Relaxed structures from a DFT study of Al(acac)(CH3)2 adsorbed on Co(0001)

They can include metastable forms and reference structures, such as a clean host or a free molecule. Learned potentials proposed many of the starting structures, and made any amorphous part.

A slab (AlC7Co100H13O2, net moment 163.9 μB), relaxed in rev-vdW-DF2 with the first 50 atoms held:
123
Lattice="12.3913 0 0 -6.1956 10.7311 0 0 0 25" pbc="T T F"
Co 0 1.431 6
Co 2.478 1.431 6
Co 4.956 1.431 6
Co 7.435 1.431 6
Co 9.913 1.431 6
Co -1.239 3.577 6
Co 1.239 3.577 6
Co 3.717 3.577 6
Co 6.196 3.577 6
Co 8.674 3.577 6
Co -2.478 5.723 6
Co 0 5.723 6
Co 2.478 5.723 6
Co 4.957 5.723 6
Co 7.435 5.723 6
Co -3.717 7.87 6
Co -1.239 7.87 6
Co 1.239 7.87 6
Co 3.717 7.87 6
Co 6.196 7.87 6
Co -4.957 10.016 6
Co -2.478 10.016 6
Co 0 10.016 6
Co 2.478 10.016 6
Co 4.957 10.016 6
Co 1.239 0.715 8.001
Co 3.717 0.715 8.001
Co 6.196 0.715 8.001
Co 8.674 0.715 8.001
Co 11.152 0.715 8.001
Co 0 2.862 8.001
Co 2.478 2.862 8.001
Co 4.957 2.862 8.001
Co 7.435 2.862 8.001
Co 9.913 2.862 8.001
Co -1.239 5.008 8.001
Co 1.239 5.008 8.001
Co 3.717 5.008 8.001
Co 6.196 5.008 8.001
Co 8.674 5.008 8.001
Co -2.478 7.154 8.001
Co 0 7.154 8.001
Co 2.478 7.154 8.001
Co 4.957 7.154 8.001
Co 7.435 7.154 8.001
Co -3.717 9.3 8.001
Co -1.239 9.3 8.001
Co 1.239 9.3 8.001
Co 3.717 9.3 8.001
Co 6.196 9.3 8.001
Co 2.473 1.432 10.039
Co 4.953 1.432 10.038
Co -1.241 3.578 10.024
Co 1.244 3.575 10.039
Co 3.724 3.578 10.043
Co -2.489 5.718 10.045
Co 0.008 5.725 10.031
Co 2.485 5.721 10.043
Co 4.959 5.72 10.04
Co -3.72 7.872 10.036
Co -1.239 7.865 10.035
Co 1.244 7.861 10.032
Co 3.719 7.868 10.043
Co 6.191 7.87 10.038
Co -4.962 10.017 10.037
Co -2.484 10.016 10.037
Co -0.003 10.011 10.024
Co 2.476 10.023 10.027
Co 4.948 10.026 10.034
Co -0.026 1.419 10.067
Co 7.446 1.441 10.075
Co 9.903 1.434 10.075
Co 6.216 3.565 10.063
Co 8.667 3.574 10.092
Co 7.44 5.718 10.052
Co -1.206 5.052 11.946
Co 1.217 9.26 11.943
Co 1.235 0.713 11.976
Co 3.702 0.713 11.98
Co 6.157 0.685 11.952
Co 0.045 2.881 11.963
Co 2.491 2.862 11.984
Co 4.949 2.857 11.98
Co 9.993 2.923 11.988
Co 1.257 5.02 11.98
Co 3.724 5.007 11.987
Co 6.185 5.008 11.972
Co 8.671 5.047 12.033
Co 2.481 7.147 11.983
Co -2.474 7.179 11.968
Co 0.002 7.158 11.98
Co 4.958 7.153 11.983
Co 7.417 7.182 11.969
Co -3.726 9.308 11.978
Co -1.256 9.296 11.968
Co 3.715 9.28 11.965
Co 6.186 9.316 11.968
Co 8.629 0.631 12.057
Co 11.123 0.744 12.103
Co 7.442 2.838 12.108
H 8.578 5.871 13.861
C 9.572 0.531 13.972
C 8.181 0.975 13.99
C 10.765 1.379 14
O 10.506 2.761 13.968
O 7.857 2.334 14.058
H 6.151 0.348 14.431
H 3.526 10.247 14.36
H 1.177 9.787 14.632
H 0.404 1.585 14.704
C 7.185 0.133 14.754
C 8.752 5.313 14.818
C -0.504 1.013 14.945
H 5.928 10.673 14.889
Al 9.076 3.377 14.976
H -2.791 5.847 15.283
H 7.848 5.541 15.412
H 7.253 0.391 15.827
H 11.588 1.26 15.98
C 9.213 2.696 16.817
H 9.316 1.601 16.886
H 8.315 2.967 17.398
H 10.074 3.132 17.351

A slab (AlC7Co100H13O2, net moment 164 μB), relaxed in rev-vdW-DF2 with the first 50 atoms held:
123
Lattice="12.3913 0 0 -6.1956 10.7311 0 0 0 25" pbc="T T F"
Co 0 1.431 6
Co 2.478 1.431 6
Co 4.956 1.431 6
Co 7.435 1.431 6
Co 9.913 1.431 6
Co -1.239 3.577 6
Co 1.239 3.577 6
Co 3.717 3.577 6
Co 6.196 3.577 6
Co 8.674 3.577 6
Co -2.478 5.723 6
Co 0 5.723 6
Co 2.478 5.723 6
Co 4.957 5.723 6
Co 7.435 5.723 6
Co -3.717 7.87 6
Co -1.239 7.87 6
Co 1.239 7.87 6
Co 3.717 7.87 6
Co 6.196 7.87 6
Co -4.957 10.016 6
Co -2.478 10.016 6
Co 0 10.016 6
Co 2.478 10.016 6
Co 4.957 10.016 6
Co 1.239 0.715 8.001
Co 3.717 0.715 8.001
Co 6.196 0.715 8.001
Co 8.674 0.715 8.001
Co 11.152 0.715 8.001
Co 0 2.862 8.001
Co 2.478 2.862 8.001
Co 4.957 2.862 8.001
Co 7.435 2.862 8.001
Co 9.913 2.862 8.001
Co -1.239 5.008 8.001
Co 1.239 5.008 8.001
Co 3.717 5.008 8.001
Co 6.196 5.008 8.001
Co 8.674 5.008 8.001
Co -2.478 7.154 8.001
Co 0 7.154 8.001
Co 2.478 7.154 8.001
Co 4.957 7.154 8.001
Co 7.435 7.154 8.001
Co -3.717 9.3 8.001
Co -1.239 9.3 8.001
Co 1.239 9.3 8.001
Co 3.717 9.3 8.001
Co 6.196 9.3 8.001
Co -0.005 1.426 10.037
Co 2.47 1.427 10.037
Co 4.949 1.43 10.029
Co 7.435 1.437 10.029
Co 9.912 1.434 10.039
Co -1.238 3.583 10.038
Co 1.233 3.584 10.046
Co 3.714 3.571 10.031
Co 6.195 3.578 10.04
Co 8.675 3.582 10.042
Co -2.474 5.726 10.043
Co 2.467 5.724 10.043
Co 4.959 5.724 10.034
Co 7.438 5.724 10.043
Co -3.712 7.87 10.039
Co 6.2 7.87 10.04
Co -4.964 10.014 10.041
Co -2.486 10.012 10.032
Co 0.006 10.009 10.036
Co 2.477 10.008 10.033
Co 0.011 5.746 10.089
Co -1.22 7.86 10.061
Co 1.243 7.878 10.1
Co 3.715 7.886 10.055
Co 4.937 10.004 10.058
Co 6.18 0.759 11.947
Co 3.751 4.96 11.947
Co -1.27 9.332 11.949
Co 1.227 0.708 11.982
Co 3.702 0.72 11.969
Co 8.676 0.742 11.963
Co 11.145 0.709 11.976
Co -0.017 2.84 11.969
Co 2.48 2.834 11.966
Co 4.96 2.857 11.978
Co 7.438 2.872 11.981
Co 9.911 2.867 11.981
Co -1.255 5.005 11.98
Co 1.241 4.968 12.026
Co 6.211 5.001 11.981
Co 8.676 5.009 11.988
Co 2.553 7.089 11.98
Co 4.997 7.144 11.966
Co -2.482 7.156 11.98
Co 7.448 7.154 11.981
Co -3.73 9.299 11.979
Co 6.189 9.304 11.974
Co 0.01 7.175 12.117
Co 3.677 9.297 12.1
Co 1.191 9.378 12.055
H 1.122 4.158 13.884
O 3.124 7.248 13.952
C 3.369 8.631 13.993
C 0.782 9.008 13.981
C 2.172 9.469 13.963
O 0.471 7.645 14.067
H -1.249 9.615 14.445
H 2.311 10.482 14.362
H 6.159 0.189 14.63
H 5.41 8.445 14.678
C 1.409 4.682 14.831
C -0.214 9.841 14.757
C 4.495 9.002 14.932
H 4.715 10.078 14.885
Al 1.707 6.621 14.981
H 2.306 4.144 15.185
H 0.578 4.431 15.516
H -0.131 9.587 15.83
H 4.208 8.74 15.966
C 1.859 7.322 16.815
H 1.964 8.418 16.873
H 2.721 6.888 17.347
H 0.963 7.058 17.402

A slab (AlC7Co100H13O2, net moment 163.9 μB), relaxed in rev-vdW-DF2 with the first 50 atoms held:
123
Lattice="12.3913 0 0 -6.1956 10.7311 0 0 0 25" pbc="T T F"
Co 0 1.431 6
Co 2.478 1.431 6
Co 4.956 1.431 6
Co 7.435 1.431 6
Co 9.913 1.431 6
Co -1.239 3.577 6
Co 1.239 3.577 6
Co 3.717 3.577 6
Co 6.196 3.577 6
Co 8.674 3.577 6
Co -2.478 5.723 6
Co 0 5.723 6
Co 2.478 5.723 6
Co 4.957 5.723 6
Co 7.435 5.723 6
Co -3.717 7.87 6
Co -1.239 7.87 6
Co 1.239 7.87 6
Co 3.717 7.87 6
Co 6.196 7.87 6
Co -4.957 10.016 6
Co -2.478 10.016 6
Co 0 10.016 6
Co 2.478 10.016 6
Co 4.957 10.016 6
Co 1.239 0.715 8.001
Co 3.717 0.715 8.001
Co 6.196 0.715 8.001
Co 8.674 0.715 8.001
Co 11.152 0.715 8.001
Co 0 2.862 8.001
Co 2.478 2.862 8.001
Co 4.957 2.862 8.001
Co 7.435 2.862 8.001
Co 9.913 2.862 8.001
Co -1.239 5.008 8.001
Co 1.239 5.008 8.001
Co 3.717 5.008 8.001
Co 6.196 5.008 8.001
Co 8.674 5.008 8.001
Co -2.478 7.154 8.001
Co 0 7.154 8.001
Co 2.478 7.154 8.001
Co 4.957 7.154 8.001
Co 7.435 7.154 8.001
Co -3.717 9.3 8.001
Co -1.239 9.3 8.001
Co 1.239 9.3 8.001
Co 3.717 9.3 8.001
Co 6.196 9.3 8.001
Co -0.006 1.427 10.031
Co 2.476 1.428 10.042
Co -1.251 3.57 10.041
Co 1.24 3.572 10.037
Co 3.717 3.569 10.04
Co 6.205 3.566 10.042
Co 8.672 3.575 10.017
Co -2.476 5.732 10.03
Co 0.003 5.717 10.031
Co 2.48 5.711 10.036
Co 4.953 5.717 10.032
Co 7.432 5.73 10.032
Co -3.718 7.876 10.041
Co -1.236 7.872 10.037
Co 1.238 7.859 10.022
Co 3.716 7.874 10.044
Co 6.192 7.872 10.034
Co -4.959 10.02 10.037
Co -2.48 10.017 10.039
Co 0.002 10.031 10.05
Co 4.965 1.424 10.053
Co 7.44 1.44 10.103
Co 9.889 1.453 10.073
Co 2.491 10.021 10.069
Co 4.939 10.014 10.077
Co 1.211 9.229 11.935
Co 1.229 0.71 11.984
Co 3.714 0.714 11.978
Co 11.143 0.739 11.977
Co 0.012 2.88 11.952
Co 2.479 2.851 11.984
Co 4.95 2.873 11.966
Co -1.231 5.035 11.961
Co 1.237 4.995 11.98
Co 3.72 4.996 11.979
Co 6.195 5.022 11.964
Co 8.676 5.057 11.954
Co -0.013 7.139 11.975
Co 2.466 7.1 11.953
Co 4.98 7.125 11.967
Co -2.482 7.168 11.98
Co 7.432 7.172 11.982
Co -3.724 9.308 11.985
Co -1.255 9.293 11.974
Co 6.214 9.298 11.984
Co 8.688 0.618 12.087
Co 6.18 0.69 12.068
Co 7.444 2.953 12.07
Co 9.931 2.952 12.072
Co 3.729 9.197 12.082
O 7.388 0.936 13.637
O 10.145 0.962 13.829
C 8.74 2.943 13.942
H 2.622 8.481 13.926
C 7.45 2.257 13.967
C 10.077 2.343 13.965
Al 4.963 10.147 14.159
H 8.711 3.933 14.41
H 5.404 2.378 14.639
H -0.266 2.639 14.599
C 3.442 8.882 14.559
C 6.403 2.722 14.949
C -1.286 2.925 14.903
H -1.345 4.022 14.92
H 6.393 3.817 15.035
H 3.905 8.008 15.044
H 2.914 9.5 15.31
H 0.842 0.361 15.384
C 6.298 10.303 15.591
H 6.852 9.358 15.7
H 6.62 2.288 15.942
H -1.458 2.542 15.926
H 5.816 10.525 16.558

A slab (AlC7Co100H13O2, net moment 164.1 μB), relaxed in rev-vdW-DF2 with the first 50 atoms held:
123
Lattice="12.3913 0 0 -6.1956 10.7311 0 0 0 25" pbc="T T F"
Co 0 1.431 6
Co 2.478 1.431 6
Co 4.956 1.431 6
Co 7.435 1.431 6
Co 9.913 1.431 6
Co -1.239 3.577 6
Co 1.239 3.577 6
Co 3.717 3.577 6
Co 6.196 3.577 6
Co 8.674 3.577 6
Co -2.478 5.723 6
Co 0 5.723 6
Co 2.478 5.723 6
Co 4.957 5.723 6
Co 7.435 5.723 6
Co -3.717 7.87 6
Co -1.239 7.87 6
Co 1.239 7.87 6
Co 3.717 7.87 6
Co 6.196 7.87 6
Co -4.957 10.016 6
Co -2.478 10.016 6
Co 0 10.016 6
Co 2.478 10.016 6
Co 4.957 10.016 6
Co 1.239 0.715 8.001
Co 3.717 0.715 8.001
Co 6.196 0.715 8.001
Co 8.674 0.715 8.001
Co 11.152 0.715 8.001
Co 0 2.862 8.001
Co 2.478 2.862 8.001
Co 4.957 2.862 8.001
Co 7.435 2.862 8.001
Co 9.913 2.862 8.001
Co -1.239 5.008 8.001
Co 1.239 5.008 8.001
Co 3.717 5.008 8.001
Co 6.196 5.008 8.001
Co 8.674 5.008 8.001
Co -2.478 7.154 8.001
Co 0 7.154 8.001
Co 2.478 7.154 8.001
Co 4.957 7.154 8.001
Co 7.435 7.154 8.001
Co -3.717 9.3 8.001
Co -1.239 9.3 8.001
Co 1.239 9.3 8.001
Co 3.717 9.3 8.001
Co 6.196 9.3 8.001
Co 2.467 1.429 10.036
Co 4.956 1.437 10.029
Co 7.427 1.437 10.031
Co 9.916 1.441 10.043
Co 3.715 3.585 10.032
Co 6.193 3.586 10.038
Co 8.68 3.579 10.045
Co -2.477 5.721 10.037
Co -0.003 5.718 10.043
Co 2.473 5.718 10.04
Co 4.956 5.73 10.041
Co 7.429 5.731 10.038
Co -3.718 7.869 10.039
Co -1.238 7.866 10.043
Co 1.235 7.866 10.043
Co 3.712 7.865 10.04
Co -4.966 10.021 10.033
Co -2.476 10.013 10.03
Co -0.002 10.016 10.04
Co 2.475 10.013 10.034
Co 0.002 1.424 10.101
Co -1.229 3.556 10.088
Co 1.218 3.565 10.061
Co 6.192 7.892 10.059
Co 4.97 10.009 10.056
Co 3.758 0.709 11.948
Co 8.611 0.71 11.947
Co 2.517 2.874 11.95
Co 6.186 0.715 11.978
Co 11.055 0.683 11.981
Co 4.963 2.873 11.97
Co 7.405 2.874 11.966
Co 9.872 2.88 12.025
Co -1.238 5.024 11.978
Co 1.238 5.01 11.981
Co 3.719 5.02 11.98
Co 6.19 5.022 11.983
Co 8.659 5.035 11.968
Co 2.466 7.143 11.983
Co -2.477 7.154 11.981
Co -0.004 7.152 11.988
Co 4.958 7.159 11.975
Co 7.427 7.165 11.977
Co -3.7 9.288 11.963
Co -1.236 9.292 11.981
Co 1.221 9.291 11.982
Co 3.684 9.269 11.967
Co 1.327 0.72 12.056
Co 0.008 2.843 12.117
Co 6.208 9.338 12.1
H 9.258 3.411 13.879
O 10.91 0.106 13.953
C 1.211 1.264 13.981
C 5.794 9.936 13.994
C -5.276 10.56 13.965
O 0.182 2.211 14.066
H 2.75 2.724 14.436
H -4.465 9.936 14.362
H 3.275 1.023 14.636
H 4.623 8.256 14.681
C 2.429 1.716 14.755
C 9.533 2.868 14.821
H 6.385 8.053 14.889
C 5.559 8.776 14.935
Al 11.07 1.648 14.98
H 8.608 2.35 15.127
H 9.705 3.694 15.536
H 2.165 1.781 15.828
H 5.472 9.157 15.969
C 11.597 1.172 16.816
H 0.108 0.542 16.877
H 10.793 0.634 17.344
H -0.587 2.082 17.405

A slab (Co100, net moment 165.6 μB), relaxed in rev-vdW-DF2 with the first 50 atoms held:
100
Lattice="12.3913 0 0 -6.1956 10.7311 0 0 0 20" pbc="T T F"
Co 0 1.431 6
Co 2.478 1.431 6
Co 4.956 1.431 6
Co 7.435 1.431 6
Co 9.913 1.431 6
Co -1.239 3.577 6
Co 1.239 3.577 6
Co 3.717 3.577 6
Co 6.196 3.577 6
Co 8.674 3.577 6
Co -2.478 5.723 6
Co 0 5.723 6
Co 2.478 5.723 6
Co 4.957 5.723 6
Co 7.435 5.723 6
Co -3.717 7.87 6
Co -1.239 7.87 6
Co 1.239 7.87 6
Co 3.717 7.87 6
Co 6.196 7.87 6
Co -4.957 10.016 6
Co -2.478 10.016 6
Co 0 10.016 6
Co 2.478 10.016 6
Co 4.957 10.016 6
Co 1.239 0.715 8.001
Co 3.717 0.715 8.001
Co 6.196 0.715 8.001
Co 8.674 0.715 8.001
Co 11.152 0.715 8.001
Co 0 2.862 8.001
Co 2.478 2.862 8.001
Co 4.957 2.862 8.001
Co 7.435 2.862 8.001
Co 9.913 2.862 8.001
Co -1.239 5.008 8.001
Co 1.239 5.008 8.001
Co 3.717 5.008 8.001
Co 6.196 5.008 8.001
Co 8.674 5.008 8.001
Co -2.478 7.154 8.001
Co 0 7.154 8.001
Co 2.478 7.154 8.001
Co 4.957 7.154 8.001
Co 7.435 7.154 8.001
Co -3.717 9.3 8.001
Co -1.239 9.3 8.001
Co 1.239 9.3 8.001
Co 3.717 9.3 8.001
Co 6.196 9.3 8.001
Co -0.002 1.432 10.047
Co 2.476 1.432 10.047
Co 4.955 1.432 10.047
Co 7.433 1.432 10.047
Co 9.911 1.431 10.047
Co -1.241 3.578 10.047
Co 1.237 3.578 10.047
Co 3.715 3.578 10.047
Co 6.194 3.578 10.047
Co 8.672 3.578 10.047
Co -2.48 5.724 10.047
Co -0.002 5.724 10.047
Co 2.476 5.724 10.047
Co 4.955 5.724 10.047
Co 7.433 5.724 10.047
Co -3.719 7.87 10.047
Co -1.241 7.87 10.047
Co 1.237 7.87 10.047
Co 3.715 7.87 10.047
Co 6.194 7.87 10.047
Co -4.958 10.017 10.047
Co -2.48 10.017 10.047
Co -0.002 10.016 10.047
Co 2.477 10.017 10.047
Co 4.955 10.017 10.047
Co 1.236 0.717 11.988
Co 3.714 0.717 11.988
Co 6.193 0.717 11.988
Co 8.67 0.717 11.988
Co 11.149 0.717 11.988
Co -0.003 2.863 11.988
Co 2.475 2.863 11.988
Co 4.954 2.863 11.988
Co 7.432 2.863 11.988
Co 9.91 2.863 11.988
Co -1.242 5.01 11.988
Co 1.236 5.009 11.988
Co 3.714 5.01 11.988
Co 6.192 5.01 11.988
Co 8.671 5.009 11.988
Co -2.481 7.156 11.988
Co -0.003 7.156 11.988
Co 2.475 7.156 11.988
Co 4.953 7.156 11.988
Co 7.432 7.155 11.988
Co -3.72 9.302 11.988
Co -1.242 9.302 11.988
Co 1.236 9.302 11.988
Co 3.714 9.302 11.988
Co 6.193 9.302 11.988
